Relaxed structures from a DFT study of Sn at the Σ11 (332)[1-10] symmetric tilt grain boundary in bcc Mo

They can include metastable forms and reference structures, such as a clean host or a free molecule. Learned potentials proposed many of the starting structures, and made any amorphous part.

A periodic cell (Mo151Sn), relaxed in r2SCAN with the first 24 atoms held:
152
Lattice="8.9117 5.225 0 -8.9117 5.225 0 0 0 25.9668" pbc="T T T"
Mo 0 1.098 0.653
Mo -4.456 6.323 0.653
Mo 0 6.323 0.653
Mo 4.456 6.323 0.653
Mo -6.684 4.911 0.96
Mo -2.228 4.911 0.96
Mo 2.228 4.911 0.96
Mo 6.684 4.911 0.96
Mo -4.456 3.46 1.868
Mo 0 3.46 1.868
Mo 4.456 3.46 1.868
Mo 0 8.685 1.868
Mo 0 0.848 24.099
Mo -4.456 6.073 24.099
Mo 0 6.073 24.099
Mo 4.456 6.073 24.099
Mo -2.228 2.299 25.007
Mo 2.228 2.299 25.007
Mo -2.228 7.524 25.007
Mo 2.228 7.524 25.007
Mo -4.456 3.711 25.314
Mo 0 3.711 25.314
Mo 4.456 3.711 25.314
Mo 0 8.936 25.314
Mo -2.229 2.036 2.453
Mo 2.228 2.038 2.46
Mo -2.229 7.261 2.458
Mo 2.228 7.261 2.454
Mo -0.001 0.593 3.147
Mo -4.456 5.817 3.146
Mo 0.003 5.817 3.147
Mo 4.456 5.816 3.149
Mo -6.686 4.411 3.78
Mo -2.225 4.412 3.781
Mo 2.226 4.412 3.783
Mo 6.687 4.413 3.783
Mo -4.454 2.979 4.492
Mo 0 2.98 4.492
Mo 4.458 2.984 4.485
Mo 0.001 8.205 4.491
Mo -2.227 1.566 5.138
Mo 2.224 1.56 5.13
Mo -2.218 6.785 5.13
Mo 2.234 6.79 5.139
Mo 0.01 0.136 5.827
Mo -4.453 5.348 5.801
Mo -0.006 5.361 5.826
Mo 4.458 5.358 5.813
Mo -6.689 3.933 6.48
Mo -2.216 3.935 6.481
Mo 2.225 3.944 6.476
Mo 6.695 3.945 6.477
Mo -4.452 7.743 7.072
Mo -0.004 2.506 7.159
Mo 0.014 7.731 7.159
Mo 4.462 7.716 7.165
Mo 2.231 6.324 7.834
Mo 6.689 6.325 7.834
Mo -6.665 6.318 7.856
Mo -2.239 6.317 7.854
Mo -4.451 4.82 8.445
Mo 0.009 4.888 8.49
Mo 4.462 4.866 8.507
Mo 0.004 10.112 8.489
Mo -2.216 3.451 9.195
Mo 2.168 3.509 9.178
Mo -2.156 8.734 9.178
Mo 2.23 8.676 9.194
Mo -0.007 2.054 9.843
Sn -4.45 7.262 9.792
Mo 0.017 7.278 9.841
Mo 4.461 7.286 9.841
Mo -2.161 5.808 10.55
Mo 2.234 5.852 10.536
Mo 6.694 5.851 10.534
Mo -6.736 5.807 10.55
Mo -4.448 4.449 11.12
Mo 0.007 4.421 11.138
Mo 0.008 9.643 11.138
Mo 4.463 4.476 11.163
Mo -2.22 2.976 11.996
Mo 2.232 2.968 11.989
Mo -2.223 8.195 11.984
Mo 2.228 8.196 11.994
Mo 4.463 6.804 12.345
Mo -0.003 1.555 12.357
Mo 0.015 6.78 12.358
Mo -4.448 6.758 12.453
Mo -4.462 4.111 13.645
Mo 0.009 4.106 13.645
Mo -0.013 9.332 13.646
Mo 4.454 4.106 13.651
Mo -6.682 5.512 13.929
Mo -2.232 5.509 13.928
Mo 2.234 5.512 13.923
Mo 6.676 5.512 13.924
Mo 0 1.727 14.88
Mo -4.46 6.945 14.93
Mo -0.008 6.952 14.881
Mo 4.452 6.956 14.88
Mo -2.23 3.169 15.438
Mo 2.227 3.17 15.443
Mo -2.231 8.394 15.443
Mo 2.224 8.394 15.439
Mo -4.458 4.608 16.15
Mo 0.001 4.615 16.142
Mo 4.454 4.619 16.145
Mo -0.005 9.84 16.143
Mo -6.692 6.024 16.784
Mo -2.227 6.024 16.785
Mo 2.223 6.027 16.776
Mo 6.682 6.027 16.776
Mo -0.002 2.236 17.487
Mo -4.458 7.463 17.501
Mo -0.001 7.46 17.487
Mo 4.455 7.459 17.487
Mo -2.229 3.658 18.132
Mo 2.224 3.659 18.134
Mo -2.23 8.884 18.134
Mo 2.224 8.883 18.132
Mo -4.457 5.088 18.815
Mo 0 5.089 18.811
Mo 4.455 5.092 18.81
Mo -0.003 10.314 18.811
Mo -6.688 6.516 19.486
Mo -2.227 6.516 19.486
Mo 2.226 6.517 19.482
Mo 6.682 6.518 19.483
Mo -4.458 2.72 20.155
Mo -0.002 2.72 20.154
Mo 4.454 2.72 20.155
Mo -0.002 7.945 20.154
Mo -6.686 4.15 20.831
Mo -2.228 4.15 20.832
Mo 2.227 4.151 20.83
Mo 6.683 4.15 20.831
Mo -0.003 0.35 21.48
Mo -4.458 5.574 21.481
Mo -0.001 5.575 21.48
Mo 4.453 5.575 21.479
Mo -2.228 1.783 22.186
Mo 2.228 1.783 22.187
Mo -2.228 7.008 22.187
Mo 2.228 7.008 22.187
Mo -4.458 3.193 22.82
Mo -0.001 3.194 22.82
Mo 4.455 3.193 22.82
Mo -0.001 8.419 22.82
Mo -6.684 4.64 23.517
Mo -2.229 4.639 23.517
Mo 2.228 4.64 23.517
Mo 6.683 4.64 23.518

A slab (Mo151Sn), relaxed in r2SCAN with the first 24 atoms held:
152
Lattice="8.9117 5.225 0 -8.9117 5.225 0 0 0 37.54" pbc="T T F"
Mo -0.002 0.821 16.909
Mo -4.458 6.046 16.909
Mo -0.002 6.046 16.909
Mo 4.454 6.046 16.909
Mo -2.23 2.281 17.808
Mo 2.226 2.281 17.808
Mo -2.23 7.506 17.808
Mo 2.226 7.506 17.808
Mo -4.458 3.699 18.123
Mo -0.002 3.699 18.123
Mo 4.454 3.699 18.123
Mo -0.002 8.924 18.123
Mo -0.002 1.111 19.419
Mo -4.458 6.336 19.419
Mo -0.002 6.336 19.419
Mo 4.454 6.336 19.419
Mo -6.686 4.928 19.713
Mo -2.23 4.928 19.713
Mo 2.226 4.928 19.713
Mo 6.682 4.928 19.713
Mo -4.458 3.476 20.641
Mo -0.002 3.476 20.641
Mo 4.454 3.476 20.641
Mo -0.002 8.701 20.641
Mo -4.458 4.2 6.487
Mo -0.002 4.2 6.487
Mo 4.454 4.2 6.487
Mo -0.002 9.425 6.487
Mo -6.687 5.541 7.046
Mo -2.231 5.541 7.046
Mo 2.225 5.541 7.046
Mo 6.681 5.541 7.046
Mo -0.002 1.808 7.62
Mo -4.458 7.033 7.62
Mo -0.002 7.033 7.62
Mo 4.454 7.033 7.62
Mo -2.228 3.155 8.18
Mo 2.228 3.155 8.18
Mo -2.228 8.38 8.18
Mo 2.228 8.38 8.18
Mo -4.457 4.622 8.91
Mo -0.001 4.622 8.91
Mo 4.455 4.622 8.91
Mo -0.001 9.847 8.91
Mo -6.685 6.011 9.569
Mo -2.229 6.011 9.569
Mo 2.227 6.011 9.569
Mo 6.682 6.011 9.569
Mo 0 2.245 10.252
Mo -4.456 7.469 10.252
Mo 0 7.47 10.252
Mo 4.456 7.469 10.252
Mo -2.231 3.655 10.927
Mo 2.225 3.655 10.927
Mo -2.231 8.88 10.927
Mo 2.225 8.88 10.927
Mo -4.457 5.085 11.63
Mo -0.001 5.085 11.63
Mo 4.455 5.085 11.63
Mo -0.001 10.309 11.63
Mo -6.686 6.516 12.287
Mo -2.231 6.516 12.287
Mo 2.226 6.516 12.287
Mo 6.681 6.516 12.287
Mo -4.459 2.72 12.956
Mo -0.003 2.72 12.956
Mo 4.453 2.72 12.955
Mo -0.003 7.945 12.956
Mo -6.686 4.139 13.64
Mo -2.23 4.139 13.64
Mo 2.226 4.139 13.64
Mo 6.682 4.139 13.64
Mo -0.003 0.336 14.276
Mo -4.459 5.561 14.276
Mo -0.003 5.561 14.276
Mo 4.453 5.561 14.276
Mo -2.23 1.766 14.979
Mo 2.225 1.766 14.979
Mo -2.23 6.991 14.979
Mo 2.226 6.991 14.979
Mo -4.459 3.174 15.62
Mo -0.003 3.174 15.62
Mo 4.453 3.174 15.621
Mo -0.003 8.399 15.62
Mo -6.687 4.621 16.31
Mo -2.231 4.621 16.31
Mo 2.225 4.622 16.311
Mo 6.681 4.621 16.311
Mo -2.231 2.044 21.227
Mo 2.223 2.043 21.224
Mo -2.229 7.268 21.222
Mo 2.225 7.27 21.227
Mo -0.001 0.598 21.923
Mo -4.46 5.821 21.921
Mo -0.005 5.823 21.923
Mo 4.452 5.823 21.918
Mo -6.686 4.414 22.56
Mo -2.23 4.415 22.561
Mo 2.225 4.413 22.559
Mo 6.683 4.413 22.561
Mo -4.458 2.982 23.265
Mo -0.003 2.983 23.262
Mo 4.453 2.984 23.255
Mo -0.004 8.209 23.262
Mo -2.232 1.56 23.896
Mo 2.232 1.564 23.904
Mo -2.236 6.788 23.903
Mo 2.227 6.785 23.897
Mo 0.001 0.143 24.584
Mo -4.459 5.365 24.591
Mo -0.004 5.368 24.585
Mo 4.453 5.36 24.582
Mo -6.687 3.934 25.249
Mo -2.229 3.936 25.251
Mo 2.225 3.933 25.257
Mo 6.68 3.934 25.259
Mo -0.003 2.503 25.904
Mo -4.456 7.732 25.931
Mo -0.001 7.729 25.904
Mo 4.456 7.729 25.918
Mo -6.68 6.296 26.626
Mo -2.235 6.297 26.626
Mo 2.229 6.3 26.611
Mo 6.68 6.3 26.608
Mo -4.457 4.881 27.278
Mo -0.008 4.892 27.294
Mo 4.455 4.869 27.305
Mo 0.009 10.115 27.294
Mo -2.226 3.435 27.964
Mo 2.208 3.436 27.968
Mo -2.208 8.663 27.968
Mo 2.224 8.658 27.963
Mo -0.007 2.036 28.614
Mo 4.457 7.235 28.625
Mo -4.455 7.265 28.579
Mo 0.004 7.26 28.615
Mo 2.237 5.807 29.347
Mo 6.674 5.806 29.344
Mo -6.626 5.833 29.395
Mo -2.285 5.832 29.394
Mo -4.458 4.39 29.892
Mo 4.457 4.409 29.937
Mo -0.011 4.477 29.909
Mo 0.009 9.702 29.909
Mo -2.214 2.963 30.489
Mo 2.118 3.006 30.482
Mo -2.12 8.233 30.484
Mo 2.212 8.187 30.485
Mo -0.036 1.631 31.05
Mo 4.455 6.827 31.044
Mo 0.024 6.858 31.051
Sn -4.456 6.822 31.427

A slab (Mo151Sn), relaxed in r2SCAN with the first 24 atoms held:
152
Lattice="8.9117 5.225 0 -8.9117 5.225 0 0 0 37.54" pbc="T T F"
Mo -0.002 0.821 16.909
Mo -4.458 6.046 16.909
Mo -0.002 6.046 16.909
Mo 4.454 6.046 16.909
Mo -2.23 2.281 17.808
Mo 2.226 2.281 17.808
Mo -2.23 7.506 17.808
Mo 2.226 7.506 17.808
Mo -4.458 3.699 18.123
Mo -0.002 3.699 18.123
Mo 4.454 3.699 18.123
Mo -0.002 8.924 18.123
Mo -0.002 1.111 19.419
Mo -4.458 6.336 19.419
Mo -0.002 6.336 19.419
Mo 4.454 6.336 19.419
Mo -6.686 4.928 19.713
Mo -2.23 4.928 19.713
Mo 2.226 4.928 19.713
Mo 6.682 4.928 19.713
Mo -4.458 3.476 20.641
Mo -0.002 3.476 20.641
Mo 4.454 3.476 20.641
Mo -0.002 8.701 20.641
Mo -4.458 4.199 6.487
Mo -0.002 4.199 6.487
Mo 4.454 4.199 6.487
Mo -0.003 9.423 6.487
Mo -6.687 5.54 7.046
Mo -2.231 5.54 7.046
Mo 2.225 5.54 7.046
Mo 6.681 5.54 7.046
Mo -0.002 1.807 7.62
Mo -4.458 7.032 7.62
Mo -0.002 7.032 7.62
Mo 4.454 7.032 7.62
Mo -2.228 3.154 8.18
Mo 2.228 3.154 8.18
Mo -2.228 8.379 8.18
Mo 2.228 8.379 8.18
Mo -4.457 4.621 8.91
Mo -0.001 4.621 8.91
Mo 4.455 4.621 8.91
Mo -0.001 9.846 8.91
Mo -6.685 6.01 9.569
Mo -2.229 6.01 9.569
Mo 2.226 6.01 9.569
Mo 6.682 6.01 9.569
Mo 0 2.243 10.252
Mo -4.456 7.468 10.252
Mo 0 7.468 10.252
Mo 4.455 7.468 10.252
Mo -2.231 3.654 10.927
Mo 2.225 3.654 10.927
Mo -2.231 8.878 10.927
Mo 2.225 8.878 10.927
Mo -4.457 5.084 11.63
Mo -0.001 5.084 11.63
Mo 4.455 5.083 11.63
Mo -0.001 10.308 11.63
Mo -6.686 6.515 12.287
Mo -2.231 6.515 12.287
Mo 2.225 6.515 12.287
Mo 6.681 6.515 12.287
Mo -4.459 2.719 12.956
Mo -0.003 2.719 12.956
Mo 4.453 2.719 12.956
Mo -0.003 7.944 12.956
Mo -6.686 4.138 13.64
Mo -2.23 4.138 13.64
Mo 2.226 4.138 13.64
Mo 6.682 4.138 13.64
Mo -0.003 0.335 14.276
Mo -4.459 5.56 14.276
Mo -0.003 5.56 14.276
Mo 4.453 5.56 14.276
Mo -2.23 1.765 14.979
Mo 2.225 1.765 14.979
Mo -2.23 6.99 14.979
Mo 2.226 6.99 14.979
Mo -4.459 3.173 15.62
Mo -0.003 3.173 15.62
Mo 4.453 3.173 15.619
Mo -0.003 8.398 15.619
Mo -6.687 4.621 16.311
Mo -2.231 4.621 16.311
Mo 2.225 4.621 16.311
Mo 6.681 4.621 16.311
Mo -2.231 2.047 21.222
Mo 2.225 2.046 21.23
Mo -2.231 7.268 21.228
Mo 2.225 7.271 21.232
Mo -0.004 0.598 21.921
Mo -4.459 5.822 21.921
Mo -0.003 5.822 21.921
Mo 4.453 5.823 21.92
Mo -6.686 4.415 22.559
Mo -2.23 4.414 22.562
Mo 2.225 4.414 22.56
Mo 6.682 4.416 22.551
Mo -4.456 2.982 23.265
Mo -0.007 2.983 23.265
Mo 4.459 2.987 23.271
Mo -0.01 8.212 23.272
Mo -2.23 1.557 23.901
Mo 2.224 1.564 23.899
Mo -2.23 6.789 23.902
Mo 2.229 6.789 23.9
Mo -0.001 0.139 24.584
Mo -4.46 5.366 24.583
Mo -0.002 5.366 24.585
Mo 4.453 5.363 24.585
Mo -6.684 3.937 25.25
Mo 2.221 3.938 25.249
Mo -2.231 3.941 25.26
Mo 6.681 3.933 25.273
Mo -0.009 2.505 25.913
Mo -4.461 7.723 25.908
Mo 0.003 7.725 25.907
Mo 4.463 7.731 25.914
Mo -6.682 6.299 26.61
Mo -2.232 6.302 26.606
Mo 2.221 6.3 26.61
Mo 6.682 6.296 26.617
Mo -4.453 4.887 27.292
Mo -0.005 4.888 27.292
Mo 4.448 4.884 27.282
Mo 0.006 10.107 27.282
Mo -2.23 8.664 27.93
Mo -2.229 3.434 27.976
Mo 2.216 3.428 27.961
Mo 2.237 8.652 27.961
Mo -0.012 2.028 28.623
Mo -4.427 7.273 28.638
Mo -0.035 7.272 28.639
Mo 4.466 7.252 28.622
Mo -6.671 5.81 29.341
Mo 2.213 5.811 29.341
Mo 6.683 5.763 29.35
Mo -2.23 5.776 29.377
Mo -4.462 4.447 29.928
Mo 0.002 4.447 29.928
Mo 4.403 4.433 29.896
Mo 0.05 9.661 29.9
Mo -2.233 2.955 30.509
Mo 2.202 2.955 30.497
Mo 2.25 8.176 30.495
Mo -0.011 1.612 31.043
Mo 4.463 6.837 31.044
Sn -2.229 8.384 30.98
Mo -4.576 6.817 31.053
Mo 0.112 6.813 31.054
